Relaxed surfaces of SiAs4Te7 (P-3m1)

Miller indices refer to the conventional cell with roughly a = 4.1 Å, c = 23.3 Å. A slab's termination, or an adsorbate's site, needn't be the most stable one. Unless it was free, the lattice is the bulk crystal's, which may come from another functional.

A (10-13) slab with C added as an adsorbate (24 As, 1 C, 6 Si and 42 Te atoms), relaxed in RPBE with the first 47 atoms held:
73
Lattice="8.1067 0 0 2.0267 25.4838 0 0 0 23.8497" pbc="T T F"
Si 2.019 25.392 6.004
Te 4.04 23.636 6.357
Te 8.121 23.693 6.372
Te 2.022 16.132 6.532
Te 6.069 16.138 6.555
As 2.084 21.615 6.615
As 6.096 21.131 6.673
Te 4.018 19.481 6.802
Te 8.151 19.418 6.994
Te 2.024 11.957 7.24
Te 6.079 11.97 7.27
As 4.05 14.444 7.251
As 8.094 14.446 7.254
Te 4.063 4.788 7.861
Te 8.111 4.804 7.871
As 4.042 10.116 7.874
As 8.108 10.121 7.875
Te 2.028 7.984 8.281
Te 6.08 7.982 8.291
As 2.026 3.084 8.47
As 6.092 3.084 8.464
Te 8.121 0.458 8.66
Te 4.055 0.445 8.858
Si 4.053 24.033 9.077
Si 8.107 24.033 9.077
Te 2.027 22.053 9.463
Te 6.08 22.053 9.463
As 4.053 19.828 9.738
As 8.107 19.828 9.738
Te 4.053 14.698 9.98
Te 8.107 14.698 9.98
Te 2.027 17.883 10.141
Te 6.08 17.883 10.141
As 2.027 12.745 10.379
As 6.08 12.745 10.379
Te 4.053 10.566 10.675
Te 8.107 10.566 10.675
As 2.027 8.387 10.971
As 6.08 8.387 10.971
Te 2.027 3.249 11.209
Te 6.08 3.249 11.209
Te 4.053 6.434 11.37
Te 8.107 6.434 11.37
As 4.053 1.304 11.611
As 8.107 1.304 11.611
Te 4.053 24.563 11.887
Te 8.107 24.563 11.887
Si 6.069 22.449 12.378
Si 2.032 22.509 12.369
Te 4.043 20.616 12.537
Te 8.1 20.616 12.754
As 2.011 18.048 12.892
As 6.077 18.056 12.883
Te 2.232 13.255 13.267
Te 5.87 13.272 13.269
Te 4.043 16.379 13.541
Te 8.097 16.388 13.607
As 4.075 10.526 13.725
As 8.108 10.991 13.782
C 4.053 12.449 13.955
As 4.059 6.773 14.103
As 8.123 6.787 14.12
Te 8.068 1.718 14.352
Te 4.094 1.631 14.56
As 8.04 24.977 14.741
As 4.035 25.48 14.656
Te 2.041 5.139 14.83
Te 6.087 5.149 14.852
Te 1.906 9.56 15.038
Te 6.216 9.62 15.115
Te 2.014 22.911 15.055
Te 6.101 22.978 15.072
Si 8.12 21.213 15.416

A (0001) slab (8 As, 2 Si and 14 Te atoms), relaxed in r2SCAN+rVV10 with the first 13 atoms held:
24
Lattice="4.0533 0 0 -2.0267 3.5103 0 0 0 57.5995" pbc="T T F"
Te 0 0 17.059
As 2.027 1.17 18.637
Te 0 2.34 20.527
Si 0 0 22.161
Te 2.027 1.17 23.795
As 0 2.34 25.686
Te 0 0 27.263
Te 2.027 1.17 30.336
As 0 2.34 31.924
Te 0 0 33.764
As 2.027 1.17 35.604
Te 0 2.34 37.192
Te 0 0 40.265
Te 2.027 1.17 7.078
As 0 2.34 8.657
Te 0 0 10.504
As 2.027 1.17 12.331
Te 0 2.34 13.935
As 2.027 1.17 41.844
Te 0 2.34 43.732
Si 0 0 45.38
Te 2.027 1.17 47.012
As 0 2.34 48.913
Te 0 0 50.475
